Relaxed crystal structures

Li4Hg (I4/m), relaxed in r2SCAN:
{"group": "I4/m", "cell": {"a": 6.423, "c": 4.283}, "sites": [["Li", "8h", 0.2098, 0.3935, 0], ["Hg", "2a", 0, 0, 0]]}

Li7Hg (Fm-3m), relaxed in r2SCAN:
{"group": "Fm-3m", "cell": {"a": 8.386}, "sites": [["Hg", "4a", 0, 0, 0], ["Li", "4b", 0.5, 0.5, 0.5], ["Li", "24d", 0, 0.25, 0.25]]}

Li9Hg (R-3m), relaxed in r2SCAN:
{"group": "R-3m", "cell": {"a": 4.756, "c": 29.303}, "sites": [["Hg", "3a", 0, 0, 0], ["Li", "6c", 0, 0, 0.0947], ["Li", "6c", 0, 0, 0.1993], ["Li", "6c", 0, 0, 0.3026], ["Li", "6c", 0, 0, 0.3948], ["Li", "3b", 0, 0, 0.5]]}

Li9Hg (P4/mmm), relaxed in r2SCAN:
{"group": "P4/mmm", "cell": {"a": 3.473, "c": 16.545}, "sites": [["Hg", "1a", 0, 0, 0], ["Li", "2h", 0.5, 0.5, 0.0849], ["Li", "2g", 0, 0, 0.1827], ["Li", "2h", 0.5, 0.5, 0.2906], ["Li", "2g", 0, 0, 0.3948], ["Li", "1d", 0.5, 0.5, 0.5]]}

Li6Hg (R-3), relaxed in r2SCAN:
{"group": "R-3", "cell": {"a": 7.816, "c": 7.288}, "sites": [["Hg", "3a", 0, 0, 0], ["Li", "18f", 0.4259, 0.147, 0.0127]]}

Li9Hg (R-3m), relaxed in r2SCAN:
{"group": "R-3m", "cell": {"a": 4.78, "c": 58.127}, "sites": [["Li", "3a", 0, 0, 0], ["Li", "6c", 0, 0, 0.3482], ["Hg", "6c", 0, 0, 0.3006], ["Li", "6c", 0, 0, 0.0466], ["Li", "6c", 0, 0, 0.395], ["Li", "6c", 0, 0, 0.2536], ["Li", "6c", 0, 0, 0.0981], ["Li", "6c", 0, 0, 0.4481], ["Li", "6c", 0, 0, 0.2014], ["Li", "6c", 0, 0, 0.1495], ["Li", "3b", 0, 0, 0.5]]}

Li9Hg (R-3m), relaxed in PBEsol:
{"group": "R-3m", "cell": {"a": 4.723, "c": 28.763}, "sites": [["Hg", "3a", 0, 0, 0], ["Li", "6c", 0, 0, 0.0953], ["Li", "6c", 0, 0, 0.1993], ["Li", "6c", 0, 0, 0.3021], ["Li", "6c", 0, 0, 0.3945], ["Li", "3b", 0, 0, 0.5]]}

Li7Hg (Pm-3), relaxed in PBEsol:
{"group": "Pm-3", "cell": {"a": 5.266}, "sites": [["Hg", "1a", 0, 0, 0], ["Li", "1b", 0.5, 0.5, 0.5], ["Li", "6f", 0.2399, 0, 0.5]]}

Li8Hg (P-31m), relaxed in r2SCAN:
{"group": "P-31m", "cell": {"a": 5.179, "c": 7.28}, "sites": [["Hg", "1a", 0, 0, 0], ["Li", "2c", "1/3", "2/3", 0], ["Li", "6k", 0.3234, 0, 0.324]]}
